Relaxed structures from a DFT study of CN adsorbed on Hf/N-terminated HfN(100)

They can include metastable forms and reference structures, such as a clean host or a free molecule. Learned potentials proposed many of the starting structures, and made any amorphous part.

A slab (CHf40N41), relaxed in rev-vdW-DF2 with the first 40 atoms held:
82
Lattice="10.1277 0 0 0 10.1277 0 0 0 22.5" pbc="T T F"
N 0.01 0 6
Hf 5.074 0 6
N 3.048 1.013 6
Hf 8.112 1.013 6
Hf 1.023 2.026 6
N 6.087 2.026 6
Hf 4.061 3.038 6
N 9.125 3.038 6
N 2.035 4.051 6
Hf 7.099 4.051 6
Hf 0.01 5.064 6
N 5.074 5.064 6
Hf 3.048 6.077 6
N 8.112 6.077 6
N 1.023 7.089 6
Hf 6.087 7.089 6
N 4.061 8.102 6
Hf 9.125 8.102 6
Hf 2.035 9.115 6
N 7.099 9.115 6
Hf 0.01 0 8.265
N 5.074 0 8.265
Hf 3.048 1.013 8.265
N 8.112 1.013 8.265
N 1.023 2.026 8.265
Hf 6.087 2.026 8.265
N 4.061 3.038 8.265
Hf 9.125 3.038 8.265
Hf 2.035 4.051 8.265
N 7.099 4.051 8.265
N 0.01 5.064 8.265
Hf 5.074 5.064 8.265
N 3.048 6.077 8.265
Hf 8.112 6.077 8.265
Hf 1.023 7.089 8.265
N 6.087 7.089 8.265
Hf 4.061 8.102 8.265
N 9.125 8.102 8.265
N 2.035 9.115 8.265
Hf 7.099 9.115 8.265
Hf 8.134 1.02 10.521
Hf 1 2.019 10.521
Hf 4.063 3.043 10.524
Hf 7.114 4.044 10.538
Hf 0 5.051 10.537
N 5.077 5.06 10.55
Hf 3.049 6.084 10.531
Hf 6.086 7.08 10.53
Hf 9.135 8.116 10.534
Hf 2.021 9.122 10.535
Hf 5.073 10.121 10.523
N 3.044 1.018 10.557
N 6.093 2.018 10.56
N 9.126 3.038 10.576
N 2.032 4.045 10.561
N 8.116 6.078 10.563
N 1.019 7.088 10.562
N 4.057 8.106 10.552
N 7.104 9.118 10.559
N 0.01 10.125 10.594
Hf 3.054 1.008 12.704
N 8.057 0.985 12.729
N 1.084 2.038 12.728
Hf 6.082 2.028 12.707
Hf 2.042 4.058 12.707
Hf 5.075 5.063 12.706
Hf 8.112 6.067 12.717
Hf 1.022 7.096 12.717
Hf 4.061 8.098 12.706
Hf 7.095 9.106 12.706
N 4.061 3.037 12.849
Hf 9.133 3.016 12.841
N 9.121 8.101 12.847
N 2.037 9.119 12.848
N 5.076 10.124 12.847
Hf 0 0.03 12.873
N 7.094 4.046 12.86
N 0.018 5.068 12.858
N 3.048 6.08 12.854
N 6.088 7.084 12.853
C 9.558 1.746 14.816
N 9.919 0.661 15.143

A slab (CHf40N41), relaxed in rev-vdW-DF2 with the first 40 atoms held:
82
Lattice="10.1277 0 0 0 10.1277 0 0 0 22.5" pbc="T T F"
N 0.01 0 6
Hf 5.074 0 6
N 3.048 1.013 6
Hf 8.112 1.013 6
Hf 1.023 2.026 6
N 6.087 2.026 6
Hf 4.061 3.038 6
N 9.125 3.038 6
N 2.035 4.051 6
Hf 7.099 4.051 6
Hf 0.01 5.064 6
N 5.074 5.064 6
Hf 3.048 6.077 6
N 8.112 6.077 6
N 1.023 7.089 6
Hf 6.087 7.089 6
N 4.061 8.102 6
Hf 9.125 8.102 6
Hf 2.035 9.115 6
N 7.099 9.115 6
Hf 0.01 0 8.265
N 5.074 0 8.265
Hf 3.048 1.013 8.265
N 8.112 1.013 8.265
N 1.023 2.026 8.265
Hf 6.087 2.026 8.265
N 4.061 3.038 8.265
Hf 9.125 3.038 8.265
Hf 2.035 4.051 8.265
N 7.099 4.051 8.265
N 0.01 5.064 8.265
Hf 5.074 5.064 8.265
N 3.048 6.077 8.265
Hf 8.112 6.077 8.265
Hf 1.023 7.089 8.265
N 6.087 7.089 8.265
Hf 4.061 8.102 8.265
N 9.125 8.102 8.265
N 2.035 9.115 8.265
Hf 7.099 9.115 8.265
Hf 8.101 0.992 10.531
Hf 1.02 2.028 10.53
Hf 4.059 3.035 10.53
Hf 7.099 4.051 10.531
Hf 0.012 5.067 10.53
Hf 3.051 6.075 10.531
Hf 6.098 7.111 10.531
Hf 9.104 8.113 10.531
Hf 2.035 9.115 10.531
Hf 5.095 10.117 10.531
N 0.009 0 10.561
N 3.054 1.008 10.557
N 6.087 2.024 10.561
N 9.12 3.033 10.557
N 2.035 4.051 10.551
N 5.078 5.069 10.558
N 8.112 6.078 10.561
N 1.017 7.094 10.558
N 4.062 8.103 10.561
N 7.099 9.115 10.551
Hf 0.011 0.001 12.716
Hf 3.046 1.015 12.708
Hf 6.086 2.026 12.716
Hf 9.126 3.041 12.708
Hf 2.035 4.051 12.71
Hf 5.072 5.061 12.708
Hf 8.112 6.076 12.716
Hf 1.025 7.088 12.708
Hf 4.06 8.102 12.716
N 5.061 0.007 12.815
N 8.119 1.026 12.815
N 7.099 4.051 12.85
N 6.08 7.077 12.816
N 9.137 8.096 12.817
N 2.035 9.115 12.85
N 1.019 2.027 12.852
N 4.06 3.035 12.852
N 0.011 5.068 12.852
N 3.052 6.076 12.852
Hf 7.099 9.115 12.877
C 7.086 9.127 15.151
N 7.071 9.142 16.321
